Relaxed surfaces of Sc4GeSe3 (I4/mmm)

Miller indices refer to the conventional cell with roughly a = 5.5 Å, c = 11.0 Å. A slab's termination, or an adsorbate's site, needn't be the most stable one. Unless it was free, the lattice is the bulk crystal's, which may come from another functional.

A (001) slab with Sc2Se4 beyond the crystal's formula (Ge4Sc18Se16), relaxed in r2SCAN:
38
Lattice="7.7263 0 0 0 7.7263 0 0 0 26.1278" pbc="T T F"
Se 1.881 1.882 7.497
Se 5.845 1.882 7.497
Se 1.881 5.844 7.497
Se 5.845 5.844 7.497
Sc 0 0 7.787
Sc 3.863 0 7.758
Sc 0 3.863 7.773
Ge 3.863 0 10.322
Sc 1.957 1.96 10.281
Sc 5.77 1.96 10.281
Ge 0 3.863 10.345
Se 3.863 3.863 10.324
Sc 1.957 5.766 10.281
Sc 5.77 5.766 10.281
Se 0 0 10.403
Sc 3.863 0 12.959
Sc 0 3.863 13.016
Se 1.932 1.93 13.064
Se 5.795 1.93 13.064
Sc 3.863 3.863 13.111
Se 1.932 5.796 13.064
Se 5.795 5.796 13.064
Sc 0 0 13.168
Se 3.863 0 15.725
Ge 0 0 15.806
Sc 1.907 1.96 15.847
Sc 5.82 1.96 15.847
Se 0 3.863 15.804
Ge 3.863 3.863 15.783
Sc 1.907 5.766 15.847
Sc 5.82 5.766 15.847
Sc 3.863 0 18.34
Sc 0 0 18.37
Sc 3.863 3.863 18.355
Se 1.982 1.882 18.631
Se 5.744 1.882 18.631
Se 1.982 5.844 18.631
Se 5.744 5.844 18.631

A (001) slab with Sc12Se10 beyond the crystal's formula (Ge2Sc20Se16), relaxed in r2SCAN:
38
Lattice="7.7263 0 0 0 7.7263 0 0 0 26.1278" pbc="T T F"
Se 1.912 1.954 7.476
Se 5.814 1.954 7.476
Se 1.912 5.772 7.476
Se 5.814 5.772 7.476
Sc 3.863 0 7.833
Sc 0 0 7.933
Sc 3.863 3.863 7.908
Sc 0 3.863 8.296
Sc 1.953 1.893 10.285
Sc 5.773 1.893 10.285
Sc 1.953 5.833 10.285
Sc 5.773 5.833 10.285
Ge 3.863 0 10.378
Se 0 0 10.499
Se 3.863 3.863 10.465
Sc 3.863 0 13.011
Sc 0 3.863 13.017
Sc 0 0 13.111
Se 1.91 1.932 13.064
Se 5.816 1.932 13.064
Sc 3.863 3.863 13.117
Se 1.91 5.795 13.064
Se 5.816 5.795 13.064
Se 0 3.863 15.629
Se 3.863 0 15.663
Ge 3.863 3.863 15.749
Sc 1.953 1.97 15.842
Sc 5.773 1.97 15.842
Sc 1.953 5.756 15.842
Sc 5.773 5.756 15.842
Sc 0 0 17.831
Sc 3.863 0 18.22
Sc 0 3.863 18.195
Sc 3.863 3.863 18.295
Se 1.912 1.909 18.651
Se 5.814 1.909 18.651
Se 1.912 5.817 18.651
Se 5.814 5.817 18.651
